Relaxed surfaces of LuCoAl (Amm2)

Miller indices refer to the conventional cell with roughly a = 8.3 Å, b = 5.3 Å, c = 9.1 Å. A slab's termination, or an adsorbate's site, needn't be the most stable one. Unless it was free, the lattice is the bulk crystal's, which may come from another functional.

A (102) slab (16 Al, 16 Co and 16 Lu atoms), relaxed in r2SCAN with the first 18 atoms held:
48
Lattice="5.2283 0 0 0 19.2403 0 0 0 22.777" pbc="T T F"
Al 1.329 8.895 9.83
Al 3.899 8.895 9.83
Al 1.285 18.515 9.83
Al 3.943 18.515 9.83
Lu 0 2.06 10.466
Lu 2.614 11.68 10.466
Lu 2.614 6.376 11.105
Lu 0 15.996 11.105
Co 2.614 3.393 11.17
Co 0 13.013 11.17
Al 2.614 0.832 11.607
Al 0 10.453 11.607
Lu 0 4.705 11.905
Co 0 7.843 11.859
Lu 2.614 14.325 11.905
Co 2.614 17.463 11.859
Lu 2.614 9.287 12.619
Lu 0 18.908 12.619
Al 0 3.365 7.773
Lu 2.614 5.668 7.818
Al 2.614 12.985 7.773
Lu 0 15.288 7.818
Co 0 0.788 8.222
Co 2.614 10.409 8.222
Lu 2.614 2.023 8.564
Lu 0 11.643 8.564
Co 1.328 4.399 9.515
Co 3.901 4.399 9.515
Co 1.286 14.019 9.515
Co 3.942 14.019 9.515
Al 0 6.513 9.596
Al 2.614 16.133 9.596
Co 1.317 2.364 13.12
Co 3.912 2.364 13.12
Co 1.298 11.984 13.12
Co 3.931 11.984 13.12
Al 2.614 4.441 13.522
Al 0 14.061 13.522
Al 1.274 6.84 13.853
Al 3.954 6.84 13.853
Al 1.34 16.461 13.853
Al 3.889 16.461 13.853
Lu 2.614 0.326 14.586
Co 0 1.33 14.638
Lu 0 9.946 14.586
Co 2.614 10.95 14.638
Lu 0 3.936 15.008
Lu 2.614 13.556 15.008

A (102) slab (16 Al, 16 Co and 16 Lu atoms), relaxed in r2SCAN with the first 28 atoms held:
48
Lattice="5.2283 0 0 0 19.2403 0 0 0 22.777" pbc="T T F"
Lu 0 3.936 6.519
Lu 2.614 13.556 6.519
Lu 2.614 0.326 6.941
Co 0 1.33 6.889
Lu 0 9.946 6.941
Co 2.614 10.95 6.889
Al 1.274 6.84 7.674
Al 3.954 6.84 7.674
Al 1.34 16.461 7.674
Al 3.889 16.461 7.674
Al 2.614 4.441 8.005
Al 0 14.061 8.005
Co 1.317 2.364 8.407
Co 3.912 2.364 8.407
Co 1.298 11.984 8.407
Co 3.931 11.984 8.407
Lu 2.614 9.287 8.908
Lu 0 18.908 8.908
Lu 0 4.705 9.622
Lu 2.614 14.325 9.622
Co 0 7.843 9.668
Co 2.614 17.463 9.668
Al 2.614 0.832 9.92
Al 0 10.453 9.92
Co 2.614 3.393 10.357
Lu 2.614 6.376 10.422
Co 0 13.013 10.357
Lu 0 15.996 10.422
Lu 0 2.026 11.098
Lu 2.614 11.646 11.098
Al 1.316 8.873 11.813
Al 3.912 8.873 11.813
Al 1.298 18.493 11.813
Al 3.93 18.493 11.813
Al 0 6.499 11.937
Al 2.614 16.119 11.937
Co 1.328 4.391 12.013
Co 3.901 4.391 12.013
Co 1.286 14.012 12.013
Co 3.942 14.012 12.013
Lu 2.614 2.038 12.991
Lu 0 11.658 12.991
Co 0 0.802 13.363
Co 2.614 10.422 13.363
Lu 2.614 5.693 13.698
Lu 0 15.313 13.698
Al 0 3.38 13.767
Al 2.614 13 13.767

A (102) slab with C added as an adsorbate (16 Al, 1 C, 16 Co and 16 Lu atoms, net moment 0.5 μB), relaxed in r2SCAN with the first 28 atoms held:
49
Lattice="5.2283 0 0 0 19.2403 0 0 0 22.777" pbc="T T F"
Lu 0 3.936 6.519
Lu 2.614 13.556 6.519
Lu 2.614 0.326 6.941
Co 0 1.33 6.889
Lu 0 9.946 6.941
Co 2.614 10.95 6.889
Al 1.274 6.84 7.674
Al 3.954 6.84 7.674
Al 1.34 16.461 7.674
Al 3.889 16.461 7.674
Al 2.614 4.441 8.005
Al 0 14.061 8.005
Co 1.317 2.364 8.407
Co 3.912 2.364 8.407
Co 1.298 11.984 8.407
Co 3.931 11.984 8.407
Lu 2.614 9.287 8.908
Lu 0 18.908 8.908
Lu 0 4.705 9.622
Lu 2.614 14.325 9.622
Co 0 7.843 9.668
Co 2.614 17.463 9.668
Al 2.614 0.832 9.92
Al 0 10.453 9.92
Co 2.614 3.393 10.357
Lu 2.614 6.376 10.422
Co 0 13.013 10.357
Lu 0 15.996 10.422
Lu 0 2.031 11.105
Lu 2.614 11.65 11.068
Al 1.321 8.89 11.837
Al 3.908 8.89 11.837
Al 1.288 18.537 11.819
Al 3.941 18.537 11.819
Al 0 6.508 11.941
Co 1.329 4.399 12.01
Co 3.899 4.399 12.01
Co 1.324 13.995 12.033
Co 3.904 13.995 12.033
Al 2.614 16.214 11.958
Lu 0 11.615 12.948
Lu 2.614 2.052 13.002
Co 0 0.84 13.388
Co 2.614 10.489 13.364
C 2.614 14.819 13.375
Lu 2.614 5.701 13.7
Lu 0 15.374 13.717
Al 0 3.407 13.774
Al 2.614 12.913 13.928

A (102) slab with C added as an adsorbate (16 Al, 1 C, 16 Co and 16 Lu atoms, net moment 0.5 μB), relaxed in r2SCAN with the first 28 atoms held:
49
Lattice="5.2283 0 0 0 19.2403 0 0 0 22.777" pbc="T T F"
Lu 0 3.936 6.519
Lu 2.614 13.556 6.519
Lu 2.614 0.326 6.941
Co 0 1.33 6.889
Lu 0 9.946 6.941
Co 2.614 10.95 6.889
Al 1.274 6.84 7.674
Al 3.954 6.84 7.674
Al 1.34 16.461 7.674
Al 3.889 16.461 7.674
Al 2.614 4.441 8.005
Al 0 14.061 8.005
Co 1.317 2.364 8.407
Co 3.912 2.364 8.407
Co 1.298 11.984 8.407
Co 3.931 11.984 8.407
Lu 2.614 9.287 8.908
Lu 0 18.908 8.908
Lu 0 4.705 9.622
Lu 2.614 14.325 9.622
Co 0 7.843 9.668
Co 2.614 17.463 9.668
Al 2.614 0.832 9.92
Al 0 10.453 9.92
Co 2.614 3.393 10.357
Lu 2.614 6.376 10.422
Co 0 13.013 10.357
Lu 0 15.996 10.422
Lu 0.017 2.031 11.066
Lu 2.617 11.651 11.105
Al 1.329 8.935 11.81
Al 3.904 8.9 11.833
Al 1.297 18.513 11.837
Al 3.938 18.511 11.839
Al 0.035 6.599 11.948
Al 2.615 16.129 11.941
Co 3.944 4.347 11.995
Co 1.286 14.019 12.011
Co 3.944 14.02 12.011
Co 1.306 4.41 12.094
Lu 2.622 1.993 12.95
Lu 0.002 11.672 13.002
Co 0.001 0.878 13.36
C 5.148 5.199 13.361
Co 2.618 10.459 13.389
Lu 2.789 5.805 13.712
Lu 0.001 15.32 13.7
Al 2.616 13.026 13.775
Al 0.02 3.289 13.917

A (102) slab with C added as an adsorbate (16 Al, 1 C, 16 Co and 16 Lu atoms, net moment 0.5 μB), relaxed in r2SCAN with the first 26 atoms held:
49
Lattice="5.2283 0 0 0 19.2403 0 0 0 22.777" pbc="T T F"
Al 0 3.365 6.523
Al 2.614 12.985 6.523
Lu 2.614 5.668 6.568
Lu 0 15.288 6.568
Co 0 0.788 6.972
Co 2.614 10.409 6.972
Lu 2.614 2.023 7.314
Lu 0 11.643 7.314
Co 1.328 4.399 8.265
Co 3.901 4.399 8.265
Al 0 6.513 8.346
Co 1.286 14.019 8.265
Co 3.942 14.019 8.265
Al 2.614 16.133 8.346
Al 1.329 8.895 8.58
Al 3.899 8.895 8.58
Al 1.285 18.515 8.58
Al 3.943 18.515 8.58
Lu 0 2.06 9.216
Lu 2.614 11.68 9.216
Co 2.614 3.393 9.92
Lu 2.614 6.376 9.855
Co 0 13.013 9.92
Lu 0 15.996 9.855
Al 2.614 0.832 10.357
Al 0 10.453 10.357
Co 2.614 17.487 10.597
Co 0 7.87 10.669
Lu 0 4.721 10.799
Lu 2.614 14.444 10.794
Lu 0 18.854 11.214
Lu 2.614 9.236 11.403
Co 1.188 2.28 11.911
Co 4.04 2.28 11.911
Co 1.284 12.038 11.851
Co 3.945 12.038 11.851
Al 2.614 4.328 12.309
Al 0 14.146 12.358
Al 1.284 6.805 12.648
Al 3.944 6.805 12.648
Al 1.324 16.629 12.691
Al 3.904 16.629 12.691
Lu 2.614 0.151 13.312
Co 2.614 10.975 13.343
Lu 0 10.022 13.36
C 0 18.125 13.401
Co 0 0.785 13.494
Lu 2.614 13.482 13.843
Lu 0 3.654 13.852

A (102) slab with C added as an adsorbate (16 Al, 1 C, 16 Co and 16 Lu atoms, net moment 0.8 μB), relaxed in r2SCAN with the first 26 atoms held:
49
Lattice="5.2283 0 0 0 19.2403 0 0 0 22.777" pbc="T T F"
Al 0 3.365 6.523
Al 2.614 12.985 6.523
Lu 2.614 5.668 6.568
Lu 0 15.288 6.568
Co 0 0.788 6.972
Co 2.614 10.409 6.972
Lu 2.614 2.023 7.314
Lu 0 11.643 7.314
Co 1.328 4.399 8.265
Co 3.901 4.399 8.265
Al 0 6.513 8.346
Co 1.286 14.019 8.265
Co 3.942 14.019 8.265
Al 2.614 16.133 8.346
Al 1.329 8.895 8.58
Al 3.899 8.895 8.58
Al 1.285 18.515 8.58
Al 3.943 18.515 8.58
Lu 0 2.06 9.216
Lu 2.614 11.68 9.216
Co 2.614 3.393 9.92
Lu 2.614 6.376 9.855
Co 0 13.013 9.92
Lu 0 15.996 9.855
Al 2.614 0.832 10.357
Al 0 10.453 10.357
Co 0 7.876 10.6
Co 2.614 17.486 10.629
Lu 0 4.789 10.771
Lu 2.614 14.301 10.896
Lu 0 18.902 11.38
Lu 2.614 9.395 11.474
Co 1.253 11.936 11.739
Co 3.976 11.936 11.739
Co 1.327 2.4 11.868
Co 3.901 2.4 11.868
Al 2.614 4.491 12.297
Al 0 14.01 12.444
Al 1.332 16.528 12.613
Al 3.897 16.528 12.613
Al 1.277 6.906 12.669
Al 3.951 6.906 12.669
C 0 12.104 13.227
Lu 2.614 0.401 13.365
Co 0 1.359 13.371
Lu 0 9.767 13.408
Lu 0 3.922 13.809
Lu 2.614 12.115 13.842
Co 2.614 8.647 14.001

A (102) slab (16 Al, 16 Co and 16 Lu atoms), relaxed in r2SCAN with the first 26 atoms held:
48
Lattice="5.2283 0 0 0 19.2403 0 0 0 22.777" pbc="T T F"
Al 0 3.365 6.523
Al 2.614 12.985 6.523
Lu 2.614 5.668 6.568
Lu 0 15.288 6.568
Co 0 0.788 6.972
Co 2.614 10.409 6.972
Lu 2.614 2.023 7.314
Lu 0 11.643 7.314
Co 1.328 4.399 8.265
Co 3.901 4.399 8.265
Al 0 6.513 8.346
Co 1.286 14.019 8.265
Co 3.942 14.019 8.265
Al 2.614 16.133 8.346
Al 1.329 8.895 8.58
Al 3.899 8.895 8.58
Al 1.285 18.515 8.58
Al 3.943 18.515 8.58
Lu 0 2.06 9.216
Lu 2.614 11.68 9.216
Co 2.614 3.393 9.92
Lu 2.614 6.376 9.855
Co 0 13.013 9.92
Lu 0 15.996 9.855
Al 2.614 0.832 10.357
Al 0 10.453 10.357
Co 0 7.867 10.647
Co 2.614 17.49 10.643
Lu 0 4.757 10.753
Lu 2.614 14.377 10.751
Lu 2.614 9.25 11.399
Lu 0 18.872 11.399
Co 1.307 2.371 11.876
Co 3.921 2.371 11.876
Co 1.301 11.991 11.875
Co 3.927 11.991 11.875
Al 2.614 4.437 12.295
Al 0 14.065 12.294
Al 1.335 16.463 12.65
Al 3.893 16.463 12.65
Al 1.279 6.84 12.653
Al 3.949 6.84 12.653
Lu 0 9.963 13.349
Lu 2.614 0.353 13.352
Co 0 1.329 13.397
Co 2.614 10.951 13.39
Lu 0 3.924 13.806
Lu 2.614 13.541 13.8
